Relaxed structures from a DFT study of an O vacancy holding one H in amorphous Ga-Zn oxide (Ga:Zn = 1:5)

They can include metastable forms and reference structures, such as a clean host or a free molecule. Learned potentials proposed many of the starting structures, and made any amorphous part.

A periodic cell (Ga12HO77Zn60, net moment 1 μB), relaxed in HSE06:
150
Lattice="12.4306 0 0 0 12.4306 0 0 0 12.4306" pbc="T T T"
O 4.625 3.119 0.217
Zn 5.119 5.031 0.614
Ga 7.722 7.285 0.63
O 10.845 1.116 0.726
O 9.361 6.452 0.655
Zn 5.744 1.644 0.869
Zn 3.042 2.339 0.98
O 0.954 9.063 1.048
O 5.655 10.555 1.043
Zn 9.989 2.817 1.114
Zn 0.361 7.226 1.103
Ga 4.008 11.324 1.161
Zn 0.312 1.411 1.339
Zn 12.339 10.678 1.297
Zn 9.61 12.032 1.417
O 10.408 10.187 1.47
O 4.112 0.721 1.564
O 3.88 7.909 1.929
Zn 10.363 5.761 2.121
O 1.625 2.694 2.199
O 11.258 4.013 2.175
O 7.094 7.971 2.158
Zn 5.429 9.019 2.222
O 0.351 12.193 2.279
Zn 0.76 4.4 2.448
O 4.676 5.013 2.434
Zn 2.362 9.065 2.422
O 1.682 6.093 2.477
O 11.518 7.313 2.616
O 8.116 11.969 2.621
O 8.889 2.561 2.709
O 3.242 10.739 2.702
O 6.146 2.07 2.804
Zn 10.392 8.885 2.844
Ga 3.553 6.404 2.859
Ga 7.754 1.225 3.224
Zn 4.535 1.109 3.426
Zn 5.598 3.807 3.597
O 9.123 5.912 3.655
Zn 8.147 7.582 3.672
Zn 8.653 4.019 3.895
Zn 0.512 7.107 3.913
Zn 7.509 10.651 3.926
Zn 11.276 2.905 3.997
O 5.726 9.765 4.06
Ga 0.049 12.342 4.066
Zn 2.069 2.5 4.158
O 1.879 8.363 4.267
O 11.031 1.032 4.409
O 0.634 3.828 4.42
Zn 4.08 10.853 4.458
O 4.196 6.63 4.622
O 1.563 0.764 4.663
O 3.941 3.12 4.652
O 12.086 10.677 4.751
O 7.003 4.128 4.93
O 4.91 0.148 4.956
O 7.781 0.787 5.041
Zn 5.449 8.171 5.124
Zn 10.353 5.82 5.171
O 10.171 3.897 5.255
H 8.249 10.205 5.334
O 7.278 7.512 5.435
Zn 1.185 9.761 5.448
Zn 4.067 4.965 5.59
O 12.169 6.385 5.576
Zn 9.662 0.673 5.702
Ga 0.717 4.817 5.947
Zn 2.748 7.432 5.91
O 2.822 10.753 5.909
Zn 7.554 5.722 5.997
Ga 6.319 0.297 6.091
Zn 1.966 0.035 6.384
O 2.35 5.508 6.372
Zn 4.394 2.475 6.46
Zn 7.737 2.991 6.515
Zn 8.771 8.324 6.541
Zn 11.256 10.789 6.598
O 10.517 9.065 6.71
O 9.53 6.497 6.806
O 4.51 8.289 6.846
O 6.166 1.905 7.036
O 9.351 2.063 7.07
Zn 10.757 3.364 7.107
O 1.602 8.527 7.13
O 2.995 1.443 7.218
Zn 11.405 7.488 7.155
O 0.329 11.815 7.292
O 9.634 11.794 7.273
O 0.206 3.829 7.36
O 4.598 4.338 7.411
O 6.399 11.469 7.382
Zn 3.225 9.716 7.469
O 7.673 4.659 7.589
Zn 8.124 10.674 7.559
Zn 5.924 8.148 8.034
Zn 2.911 4.712 8.227
O 7.734 8.878 8.213
Zn 9.23 5.491 8.458
Zn 9.432 0.848 8.563
Zn 6.086 4.901 8.615
Zn 12.376 0.341 8.768
Zn 1.358 7.648 8.792
O 10.474 4.151 8.9
O 11.911 6.894 8.924
Ga 3.206 1.336 8.979
Zn 6.246 1.816 8.975
Zn 0.009 4.867 9.05
O 3.77 10.393 9.133
Zn 5.396 11.432 9.092
O 1.858 5.807 9.286
O 6.313 6.746 9.304
O 4.769 0.785 9.635
O 1.581 0.807 9.748
O 2.919 3.087 9.732
O 10.974 1.075 9.813
O 7.963 1.192 9.755
Zn 7.986 7.898 9.905
O 6.181 3.523 10.04
O 9.387 6.505 10.195
Zn 10.688 2.997 10.415
O 6.737 11.052 10.432
O 1.936 8.484 10.535
Ga 11.169 7.105 10.62
Ga 1.385 2.503 10.668
O 0.072 3.661 10.665
Ga 3.436 9.572 10.739
Zn 4.395 3.728 10.824
Zn 5.288 6.799 10.97
Zn 7.621 2.732 11.122
O 11.05 8.843 11.087
Ga 7.731 12.362 11.144
Zn 2.044 6.305 11.151
O 4.911 8.633 11.176
Zn 10.996 0.04 11.474
O 3.853 5.585 11.502
Zn 0.457 9.347 11.482
Zn 1.768 12.181 11.486
Zn 8.771 5.313 11.643
O 0.085 11.286 11.731
O 9.297 3.48 11.763
O 0.147 6.503 11.77
O 7.932 8.636 11.763
Zn 6.289 9.823 11.834
O 9.262 11.585 11.821
O 3.148 10.97 11.97
Zn 9.641 9.649 12.093
O 1.639 1.583 12.234
O 6.725 5.926 12.228
O 7.275 1.248 12.344

A periodic cell (Ga12HO77Zn60, charge -1), relaxed in r2SCAN:
150
Lattice="12.4306 0 0 0 12.4306 0 0 0 12.4306" pbc="T T T"
O 4.643 3.104 0.195
Zn 5.13 5.03 0.613
O 9.34 6.407 0.648
O 10.86 1.136 0.727
Ga 7.676 7.202 0.654
Zn 5.746 1.625 0.868
Zn 3.053 2.383 0.99
O 0.977 9.072 1.035
Zn 9.988 2.837 1.117
Zn 0.263 7.273 1.108
O 5.675 10.509 1.084
Ga 4.024 11.29 1.181
Zn 0.32 1.431 1.33
Zn 12.352 10.665 1.332
Zn 9.645 12.051 1.438
O 4.097 0.706 1.541
O 10.445 10.213 1.456
O 3.834 7.901 1.907
O 1.618 2.722 2.192
O 11.227 4.051 2.192
Zn 10.334 5.82 2.167
O 6.881 7.617 2.198
Zn 5.442 8.935 2.224
O 0.395 12.208 2.268
O 4.545 4.929 2.397
Zn 2.352 9.075 2.435
Zn 0.73 4.427 2.452
O 1.613 6.127 2.483
O 11.423 7.43 2.605
O 8.872 2.564 2.696
O 3.27 10.732 2.745
O 8.212 11.942 2.713
O 6.128 2.024 2.809
Ga 3.499 6.387 2.828
Zn 10.1 8.977 2.883
Ga 7.76 1.204 3.246
Zn 4.512 1.021 3.404
Zn 5.543 3.777 3.57
O 9.064 5.948 3.682
Zn 8.179 7.735 3.654
Zn 8.605 4.053 3.84
Zn 0.415 7.2 3.889
Zn 7.789 10.351 3.855
Zn 11.243 2.935 3.99
O 5.814 9.712 4.04
Ga 0.085 12.373 4.058
Zn 2.083 2.523 4.151
O 1.855 8.373 4.27
O 11.055 1.057 4.397
O 0.618 3.824 4.42
Zn 4.191 10.792 4.477
O 4.176 6.625 4.589
O 1.614 0.775 4.66
O 3.92 3.141 4.674
O 12.123 10.717 4.761
O 6.949 4.116 4.887
O 4.925 0.138 4.966
O 7.811 0.954 5.098
Zn 5.453 8.13 5.087
Zn 10.307 5.829 5.179
O 10.113 3.897 5.254
O 7.278 7.51 5.468
Zn 1.207 9.787 5.456
H 8.118 10.34 5.545
Zn 4.07 4.976 5.582
O 12.142 6.401 5.552
Zn 9.713 0.703 5.717
Ga 0.707 4.845 5.932
Zn 7.487 5.705 5.937
Zn 2.735 7.435 5.884
O 2.882 10.734 5.9
Ga 6.346 0.321 6.085
Zn 2.023 0.016 6.373
Zn 7.766 2.955 6.439
O 2.346 5.522 6.378
Zn 4.398 2.491 6.464
Zn 8.786 8.307 6.552
Zn 11.291 10.801 6.597
O 10.533 9.079 6.689
O 9.575 6.514 6.848
O 4.517 8.264 6.828
O 6.162 1.932 7.043
O 9.377 2.071 7.113
Zn 10.744 3.394 7.118
O 1.617 8.538 7.127
O 3.016 1.433 7.221
Zn 11.411 7.496 7.157
Zn 8.131 10.651 7.32
O 0.387 11.803 7.3
O 9.682 11.811 7.255
O 0.182 3.868 7.356
O 4.601 4.359 7.407
O 6.423 11.529 7.417
O 7.683 4.642 7.525
Zn 3.261 9.701 7.476
Zn 5.978 8.132 7.965
Zn 2.931 4.744 8.241
O 7.744 8.902 8.224
Zn 9.197 5.49 8.453
Zn 9.432 0.812 8.574
Zn 6.113 4.89 8.589
Zn 12.383 0.336 8.761
Zn 1.372 7.657 8.786
O 10.467 4.177 8.93
O 11.925 6.915 8.929
Ga 3.23 1.323 8.986
Zn 6.266 1.798 8.965
Zn 0.004 4.886 9.058
O 3.782 10.401 9.138
Zn 5.427 11.421 9.105
O 1.857 5.813 9.3
O 6.336 6.737 9.275
O 4.79 0.779 9.668
O 2.934 3.092 9.716
O 1.595 0.8 9.753
O 10.991 1.063 9.817
O 7.973 1.183 9.769
Zn 7.983 7.936 9.917
O 6.197 3.518 10.023
O 9.375 6.525 10.185
Zn 10.692 2.976 10.409
O 1.935 8.483 10.538
O 6.715 11.04 10.488
Ga 11.159 7.115 10.618
Ga 1.4 2.506 10.663
O 0.075 3.66 10.659
Ga 3.448 9.56 10.741
Zn 4.41 3.736 10.806
Zn 5.287 6.768 10.922
Zn 7.616 2.736 11.13
O 11.044 8.855 11.101
Zn 2.032 6.316 11.177
O 4.915 8.602 11.183
Ga 7.738 12.351 11.16
Zn 11.012 0.029 11.483
O 3.84 5.582 11.498
Zn 0.458 9.362 11.482
Zn 1.796 12.186 11.503
Zn 8.782 5.293 11.602
O 0.108 11.296 11.736
O 9.309 3.462 11.757
O 0.134 6.513 11.78
O 7.925 8.605 11.821
O 9.275 11.582 11.832
Zn 6.289 9.787 11.865
O 3.168 10.957 11.981
Zn 9.635 9.636 12.135
O 1.662 1.592 12.239
O 6.714 5.857 12.161
O 7.297 1.248 12.367

A periodic cell (Ga12HO77Zn60, charge -1), relaxed in HSE06:
150
Lattice="12.4306 0 0 0 12.4306 0 0 0 12.4306" pbc="T T T"
O 4.635 3.111 0.209
Zn 5.12 5.039 0.618
O 9.337 6.416 0.65
Ga 7.678 7.207 0.645
O 10.86 1.132 0.73
Zn 5.752 1.643 0.858
Zn 3.053 2.354 0.993
O 0.977 9.082 1.035
Zn 9.99 2.833 1.115
Zn 0.276 7.282 1.107
O 5.675 10.496 1.07
Ga 4.033 11.275 1.16
Zn 0.324 1.417 1.339
Zn 12.345 10.674 1.325
O 10.441 10.211 1.446
Zn 9.633 12.039 1.433
O 4.115 0.688 1.516
O 3.83 7.899 1.916
O 1.626 2.712 2.2
O 11.231 4.049 2.189
Zn 10.336 5.822 2.16
O 6.881 7.625 2.18
Zn 5.439 8.935 2.224
O 0.382 12.202 2.285
O 4.57 4.952 2.411
Zn 2.356 9.079 2.437
Zn 0.738 4.415 2.454
O 1.62 6.119 2.484
O 11.432 7.422 2.6
O 8.86 2.566 2.684
O 3.287 10.737 2.731
O 8.206 11.947 2.716
O 6.131 2.016 2.805
Ga 3.501 6.388 2.836
Zn 10.111 8.974 2.881
Ga 7.766 1.207 3.248
Zn 4.559 0.957 3.368
Zn 5.537 3.762 3.58
Zn 8.159 7.706 3.648
O 9.073 5.938 3.675
Zn 8.616 4.046 3.843
Zn 0.424 7.189 3.884
Zn 7.77 10.357 3.857
Zn 11.257 2.94 3.999
O 5.806 9.701 4.043
Ga 0.071 12.375 4.072
Zn 2.085 2.524 4.163
O 1.845 8.382 4.268
O 11.049 1.063 4.403
O 0.625 3.834 4.423
Zn 4.185 10.783 4.479
O 4.162 6.63 4.595
O 1.588 0.786 4.674
O 3.915 3.168 4.689
O 12.119 10.727 4.78
O 6.962 4.109 4.884
O 4.936 0.126 4.957
O 7.803 0.946 5.093
Zn 5.456 8.118 5.095
Zn 10.313 5.828 5.171
O 10.123 3.9 5.254
O 12.143 6.401 5.548
O 7.273 7.494 5.467
Zn 1.209 9.794 5.46
Zn 4.047 4.985 5.593
H 8.116 10.322 5.559
Zn 9.7 0.707 5.719
Ga 0.704 4.85 5.933
Zn 7.51 5.692 5.936
Zn 2.731 7.446 5.886
O 2.878 10.745 5.901
Ga 6.344 0.324 6.085
Zn 2.008 0.023 6.379
Zn 7.758 2.959 6.45
O 2.332 5.535 6.386
Zn 4.393 2.501 6.468
Zn 8.777 8.306 6.546
Zn 11.283 10.798 6.614
O 10.523 9.078 6.703
O 9.568 6.507 6.834
O 4.522 8.273 6.83
O 6.156 1.932 7.038
O 9.374 2.076 7.11
Zn 10.746 3.396 7.115
O 1.62 8.543 7.133
O 3.015 1.438 7.227
Zn 11.397 7.493 7.151
Zn 8.127 10.662 7.345
O 0.388 11.788 7.322
O 9.679 11.817 7.26
O 0.189 3.869 7.351
O 4.592 4.368 7.416
O 6.425 11.548 7.423
O 7.685 4.644 7.535
Zn 3.26 9.704 7.469
Zn 5.974 8.132 7.977
Zn 2.913 4.742 8.236
O 7.744 8.901 8.221
Zn 9.209 5.49 8.448
Zn 9.44 0.824 8.572
Zn 6.113 4.886 8.589
Zn 12.398 0.326 8.781
Zn 1.363 7.659 8.788
O 10.475 4.175 8.923
O 11.921 6.914 8.923
Ga 3.227 1.337 8.987
Zn 6.264 1.798 8.963
Zn 0.006 4.883 9.055
O 3.792 10.389 9.135
Zn 5.42 11.431 9.107
O 1.854 5.818 9.301
O 6.331 6.736 9.276
O 4.782 0.788 9.659
O 2.932 3.092 9.73
O 1.603 0.809 9.76
O 10.992 1.064 9.818
O 7.97 1.176 9.763
Zn 7.989 7.925 9.909
O 6.196 3.514 10.024
O 9.386 6.522 10.185
Zn 10.702 2.985 10.407
O 1.935 8.492 10.532
O 6.708 11.05 10.49
Ga 11.165 7.123 10.61
Ga 1.403 2.506 10.67
O 0.084 3.658 10.66
Ga 3.448 9.558 10.733
Zn 4.415 3.731 10.817
Zn 5.294 6.769 10.93
Zn 7.628 2.725 11.117
O 11.047 8.86 11.082
Zn 2.036 6.322 11.168
O 4.907 8.601 11.181
Ga 7.736 12.353 11.154
Zn 11.004 0.034 11.486
O 3.846 5.581 11.497
Zn 0.458 9.366 11.483
Zn 1.797 12.185 11.502
Zn 8.787 5.302 11.611
O 0.108 11.302 11.73
O 9.309 3.468 11.75
O 0.132 6.525 11.775
O 7.929 8.602 11.81
Zn 6.29 9.779 11.849
O 9.269 11.584 11.825
O 3.168 10.953 11.97
Zn 9.639 9.639 12.12
O 1.657 1.591 12.24
O 6.718 5.861 12.165
O 7.293 1.246 12.354

A periodic cell (Ga12HO77Zn60, charge +1), relaxed in r2SCAN:
150
Lattice="12.4306 0 0 0 12.4306 0 0 0 12.4306" pbc="T T T"
O 4.664 3.089 0.188
Zn 5.145 4.995 0.633
O 10.899 1.171 0.685
O 9.376 6.479 0.708
Ga 7.754 7.333 0.726
Zn 5.766 1.617 0.884
Zn 3.077 2.385 1.009
O 0.978 9.044 0.978
Zn 9.993 2.841 1.134
Zn 0.228 7.252 1.057
O 5.733 10.524 1.202
Ga 4.035 11.315 1.189
Zn 0.349 1.405 1.337
Zn 12.381 10.642 1.287
O 10.454 10.209 1.433
Zn 9.744 12.079 1.369
O 4.122 0.707 1.588
O 3.731 7.749 1.839
O 1.625 2.688 2.203
O 11.193 4.049 2.226
Zn 10.321 5.826 2.238
O 7.153 8.2 2.201
Zn 5.255 8.743 2.161
O 0.287 12.18 2.281
O 4.578 4.893 2.414
Zn 2.305 8.999 2.407
O 8.136 11.997 2.413
Zn 0.69 4.367 2.466
O 1.606 6.04 2.533
O 11.49 7.387 2.59
O 3.209 10.67 2.671
O 6.159 2.021 2.814
O 8.933 2.523 2.757
Zn 7.05 10.494 2.797
Ga 3.457 6.28 2.864
Zn 10.275 8.995 2.908
Ga 7.775 1.175 3.212
Zn 4.494 1.133 3.471
Zn 5.565 3.755 3.568
O 9.001 5.957 3.721
Zn 8.354 7.882 3.798
Zn 8.613 4.037 3.858
Zn 0.468 7.119 3.879
Zn 11.197 2.906 4.019
O 5.656 9.695 3.955
Ga 0.05 12.337 4.075
Zn 2.045 2.473 4.167
O 1.865 8.359 4.27
O 0.587 3.762 4.439
Zn 4.067 10.819 4.431
O 11.05 1.028 4.475
O 1.614 0.697 4.632
O 3.927 3.055 4.635
O 4.203 6.584 4.577
O 12.076 10.689 4.839
O 6.941 4.064 4.905
O 4.901 0.101 4.961
O 7.826 0.668 5.002
Zn 5.455 8.171 5.128
Zn 10.251 5.84 5.223
O 10.097 3.913 5.288
O 12.132 6.378 5.537
O 7.291 7.563 5.466
H 10.499 9.092 5.535
Zn 1.203 9.758 5.455
Zn 4.068 4.936 5.571
Zn 9.645 0.678 5.715
Zn 7.32 5.72 5.826
Ga 0.695 4.807 5.928
Zn 2.752 7.402 5.883
O 2.85 10.735 5.943
Ga 6.359 0.23 6.045
Zn 2.02 0.038 6.379
Zn 4.447 2.451 6.436
O 2.341 5.488 6.352
Zn 7.743 3.034 6.53
O 10.487 9.105 6.513
Zn 11.309 10.953 6.664
O 4.486 8.199 6.804
Zn 8.615 8.154 6.812
O 9.694 6.578 6.948
O 6.21 1.861 6.998
O 9.333 2.06 7.079
Zn 10.741 3.374 7.12
Zn 11.51 7.463 7.123
O 1.555 8.514 7.121
O 2.977 1.501 7.182
O 0.177 3.849 7.367
O 4.622 4.33 7.386
O 6.444 11.405 7.356
O 0.422 11.821 7.373
O 9.644 11.76 7.351
O 7.645 4.779 7.494
Zn 3.247 9.646 7.452
Zn 8.145 10.722 7.862
Zn 2.94 4.724 8.214
Zn 5.676 8.371 8.293
O 7.692 8.918 8.338
Zn 9.203 5.471 8.47
Zn 9.47 0.899 8.597
Zn 6.078 4.992 8.593
Zn 12.417 0.414 8.793
Zn 1.421 7.644 8.812
Ga 3.221 1.384 8.943
Zn 6.251 1.821 8.943
O 10.46 4.149 8.93
O 11.952 6.942 8.914
Zn 0.015 4.881 9.049
O 4.265 9.847 9.091
Zn 5.456 11.412 9.078
O 1.879 5.799 9.291
O 6.23 6.819 9.373
O 4.772 0.721 9.547
O 7.96 1.204 9.737
O 2.955 3.108 9.725
O 1.636 0.812 9.762
O 11.009 1.127 9.818
O 6.203 3.547 9.98
Zn 7.931 7.85 9.99
O 9.379 6.503 10.214
Zn 10.715 3.032 10.473
O 2.003 8.536 10.505
O 6.769 11.058 10.472
Ga 11.167 7.125 10.592
Ga 1.429 2.517 10.694
O 0.112 3.682 10.671
Zn 4.434 3.753 10.808
Ga 3.564 9.475 10.816
O 11.083 8.876 11.037
Zn 7.621 2.776 11.104
Zn 5.293 6.798 11.085
Zn 2.03 6.22 11.185
Ga 7.785 12.393 11.15
Zn 0.496 9.368 11.426
Zn 11.079 0.049 11.452
O 3.845 5.563 11.527
Zn 1.862 12.184 11.501
O 4.946 8.594 11.572
Zn 8.807 5.333 11.707
O 0.15 6.51 11.734
O 0.167 11.307 11.723
O 9.299 3.492 11.788
O 7.976 8.655 11.81
O 9.336 11.605 11.757
Zn 6.375 9.854 11.908
O 3.315 11.003 11.905
Zn 9.693 9.663 12.088
O 7.292 1.284 12.327
O 1.699 1.578 12.251
O 6.737 5.958 12.334

A periodic cell (Ga12HO77Zn60, charge +1), relaxed in HSE06:
150
Lattice="12.4306 0 0 0 12.4306 0 0 0 12.4306" pbc="T T T"
O 4.656 3.093 0.203
Zn 5.127 5.003 0.637
O 10.896 1.169 0.694
O 9.361 6.479 0.711
Ga 7.744 7.332 0.721
Zn 5.768 1.63 0.886
Zn 3.074 2.355 1.014
Zn 0.211 7.283 1.037
O 0.977 9.059 0.97
Zn 9.996 2.842 1.133
O 5.737 10.52 1.199
Ga 4.046 11.313 1.186
Zn 0.35 1.391 1.344
Zn 12.372 10.655 1.277
O 10.452 10.212 1.426
Zn 9.729 12.072 1.368
O 4.135 0.698 1.593
O 3.734 7.746 1.849
O 1.626 2.679 2.208
O 11.193 4.053 2.225
Zn 10.32 5.835 2.235
O 7.146 8.191 2.194
Zn 5.251 8.75 2.171
O 0.29 12.174 2.297
O 4.607 4.921 2.428
Zn 2.309 8.998 2.399
O 8.131 12.003 2.424
Zn 0.694 4.358 2.469
O 1.62 6.024 2.546
O 11.495 7.388 2.579
O 3.227 10.661 2.661
O 6.17 2.026 2.812
O 8.927 2.527 2.752
Zn 7.051 10.489 2.796
Ga 3.461 6.283 2.874
Zn 10.275 9.008 2.917
Ga 7.782 1.18 3.217
Zn 4.521 1.138 3.474
Zn 5.574 3.755 3.568
O 9.006 5.95 3.72
Zn 8.337 7.868 3.796
Zn 8.622 4.034 3.863
Zn 0.473 7.111 3.865
Zn 11.201 2.907 4.023
O 5.66 9.686 3.961
Ga 0.039 12.335 4.085
Zn 2.034 2.468 4.172
O 1.859 8.359 4.264
O 0.586 3.763 4.442
Zn 4.073 10.818 4.43
O 11.043 1.027 4.477
O 3.931 3.049 4.631
O 4.196 6.58 4.586
O 1.589 0.703 4.652
O 6.952 4.062 4.905
O 12.079 10.694 4.856
O 4.924 0.091 4.95
O 7.825 0.676 5.003
Zn 5.458 8.16 5.136
Zn 10.258 5.84 5.215
O 10.104 3.914 5.29
O 12.135 6.377 5.53
O 7.288 7.548 5.473
H 10.485 9.099 5.539
Zn 1.215 9.759 5.451
Zn 4.047 4.929 5.572
Zn 9.639 0.679 5.721
Zn 7.339 5.708 5.832
Ga 0.689 4.811 5.923
Zn 2.748 7.405 5.882
O 2.855 10.74 5.941
Ga 6.364 0.234 6.047
O 2.331 5.488 6.35
Zn 2.009 0.034 6.386
Zn 4.444 2.452 6.439
Zn 7.742 3.032 6.536
O 10.479 9.101 6.513
Zn 11.316 10.942 6.681
Zn 8.613 8.15 6.805
O 4.486 8.202 6.807
O 9.689 6.573 6.938
O 6.208 1.861 6.997
O 9.337 2.062 7.082
Zn 10.746 3.376 7.119
Zn 11.5 7.459 7.112
O 1.561 8.513 7.121
O 2.984 1.492 7.19
O 0.185 3.853 7.361
O 4.612 4.331 7.387
Zn 3.245 9.643 7.446
O 6.456 11.422 7.361
O 0.43 11.793 7.401
O 9.65 11.759 7.354
O 7.648 4.775 7.505
Zn 8.146 10.724 7.864
Zn 2.919 4.717 8.202
Zn 5.672 8.373 8.298
O 7.698 8.916 8.333
Zn 9.214 5.471 8.468
Zn 9.477 0.901 8.596
Zn 6.077 4.986 8.594
Zn 0.005 0.394 8.818
Zn 1.412 7.654 8.818
Ga 3.223 1.39 8.945
Zn 6.254 1.818 8.943
O 10.47 4.152 8.925
O 11.947 6.946 8.905
Zn 0.017 4.88 9.043
O 4.264 9.86 9.086
Zn 5.458 11.418 9.08
O 1.877 5.806 9.285
O 6.222 6.819 9.372
O 4.77 0.727 9.541
O 7.961 1.192 9.733
O 2.956 3.105 9.732
O 1.648 0.818 9.769
O 11.014 1.126 9.817
O 6.204 3.543 9.982
Zn 7.929 7.846 9.986
O 9.385 6.505 10.212
Zn 10.728 3.039 10.467
O 1.993 8.582 10.48
O 6.762 11.061 10.48
Ga 11.168 7.135 10.578
Ga 1.435 2.514 10.695
O 0.126 3.682 10.67
Zn 4.44 3.737 10.819
Ga 3.559 9.49 10.803
O 11.081 8.88 11.028
Zn 7.632 2.761 11.096
Zn 5.288 6.798 11.087
Ga 7.778 12.391 11.149
Zn 2.019 6.184 11.178
Zn 0.491 9.387 11.416
Zn 11.065 0.059 11.458
O 3.845 5.554 11.524
Zn 1.865 12.185 11.504
O 4.93 8.596 11.553
Zn 8.811 5.34 11.71
O 0.144 6.518 11.723
O 0.165 11.324 11.715
O 9.3 3.497 11.778
O 7.972 8.65 11.808
O 9.326 11.608 11.756
Zn 6.366 9.843 11.902
O 3.321 11.01 11.904
Zn 9.69 9.665 12.082
O 1.694 1.58 12.25
O 7.279 1.279 12.315
O 6.729 5.962 12.333

A periodic cell (Ga12HO77Zn60, charge +1), relaxed in r2SCAN:
150
Lattice="12.4306 0 0 0 12.4306 0 0 0 12.4306" pbc="T T T"
O 4.759 3.088 0.181
Zn 5.158 4.974 0.626
Ga 7.712 7.323 0.63
O 9.372 6.544 0.673
Zn 5.879 1.668 0.919
Zn 3.166 2.371 0.958
O 0.855 9.19 1.046
Zn 0.39 1.645 1.081
Zn 10.038 2.978 1.105
Zn 0.269 7.334 1.108
Zn 12.335 10.87 1.177
Ga 3.974 11.385 1.164
O 5.659 10.571 1.304
Zn 9.292 11.635 1.511
O 4.223 0.748 1.587
O 10.426 10.113 1.576
O 3.649 7.833 1.843
O 12.227 0.087 2.066
O 1.681 2.759 2.085
Zn 5.237 8.764 2.134
O 11.227 4.189 2.246
Zn 10.369 5.961 2.185
O 7.043 8.019 2.153
O 4.629 4.996 2.432
Zn 2.251 9.071 2.438
Zn 0.718 4.394 2.453
O 1.587 6.095 2.519
O 3.016 10.823 2.61
O 11.531 7.504 2.722
O 7.94 12.095 2.666
O 6.252 2.224 2.806
O 9.081 2.626 2.778
Ga 3.447 6.332 2.836
Zn 11.259 9.362 3.179
Zn 6.462 11.027 3.189
Ga 7.832 1.389 3.287
Zn 4.587 1.256 3.459
Zn 5.557 3.886 3.68
O 9.138 5.997 3.719
Zn 7.727 7.253 3.681
Ga 12.375 12.427 3.892
Zn 2.062 2.426 4.043
Zn 11.186 2.97 4.023
Zn 8.653 4.097 3.957
Zn 0.508 7.022 3.979
O 5.4 9.611 3.954
O 1.767 8.438 4.296
O 1.584 0.619 4.426
O 0.643 3.726 4.416
O 12.061 10.631 4.411
Zn 3.853 10.842 4.375
O 11.049 1.097 4.532
O 3.966 2.832 4.485
O 5.321 12.27 4.524
O 4.121 6.703 4.555
O 6.989 4.21 4.982
O 7.856 1.043 5.114
Zn 5.386 8.227 5.234
Zn 10.323 5.864 5.295
O 10.135 3.938 5.365
O 7.145 7.415 5.471
Zn 1.086 9.816 5.533
O 12.199 6.296 5.626
H 8.211 9.841 5.721
Zn 9.702 0.727 5.808
Ga 0.771 4.721 5.943
Zn 4.347 5.441 5.888
Zn 2.601 7.447 5.898
Ga 6.344 0.339 5.994
O 2.799 10.785 5.964
Zn 1.902 0.106 6.247
Zn 7.548 5.738 6.217
O 10.695 8.964 6.302
Zn 4.377 2.683 6.382
O 2.394 5.473 6.372
Zn 7.746 2.967 6.515
Zn 8.757 8.378 6.517
Zn 11.173 10.745 6.582
O 9.487 6.578 6.912
O 4.401 8.094 6.88
O 3.002 1.485 7.018
O 6.079 1.926 6.962
O 0.273 11.802 7.098
O 9.356 2.09 7.191
Zn 10.773 3.345 7.243
Zn 11.528 7.541 7.165
O 1.517 8.573 7.152
Zn 8.056 10.601 7.242
O 6.406 11.549 7.324
O 9.636 11.765 7.27
O 0.231 3.785 7.391
O 4.699 4.434 7.421
Zn 3.242 9.657 7.466
O 7.742 4.599 7.716
Zn 2.943 4.736 8.237
Zn 5.712 8.365 8.278
O 7.634 8.906 8.267
Zn 9.327 5.459 8.538
Zn 12.367 0.324 8.625
Zn 9.457 0.804 8.622
Zn 6.169 4.983 8.75
Ga 3.242 1.328 8.782
Zn 6.256 1.768 8.913
O 11.941 6.942 8.938
Zn 1.418 7.712 8.892
Zn 0.053 4.925 9.005
O 10.6 4.156 9.097
O 4.332 9.865 9.059
Zn 5.571 11.397 9.088
O 1.914 5.877 9.285
O 6.176 6.813 9.427
O 4.747 0.684 9.489
O 1.61 0.807 9.585
O 3.031 3.08 9.558
O 11.058 1.087 9.723
O 7.947 1.141 9.763
Zn 7.932 7.948 9.909
O 6.202 3.456 9.996
O 9.366 6.585 10.208
O 1.922 8.891 10.351
Ga 1.512 2.492 10.555
Ga 11.159 7.139 10.624
O 6.678 11.108 10.648
Zn 10.924 3.044 10.702
O 0.423 3.882 10.727
Zn 4.44 3.669 10.794
Ga 3.571 9.551 10.767
Zn 7.674 2.757 11.091
Zn 5.13 6.786 11.074
O 11.081 8.893 11.078
Zn 1.804 5.687 11.218
Ga 7.794 12.389 11.216
Zn 0.468 9.452 11.43
Zn 1.86 12.189 11.353
Zn 11.031 0.183 11.48
O 3.761 5.443 11.535
O 4.867 8.596 11.604
Zn 8.753 5.394 11.65
O 0.128 11.41 11.686
O 9.242 3.601 11.789
O 0.112 6.529 11.809
O 7.945 8.705 11.809
O 3.316 11.065 11.873
Zn 6.301 9.842 12.004
O 9.356 11.63 11.952
O 1.886 1.579 12.103
Zn 9.705 9.583 12.166
O 6.694 5.958 12.266
O 7.427 1.299 12.411
O 11.234 1.904 12.426
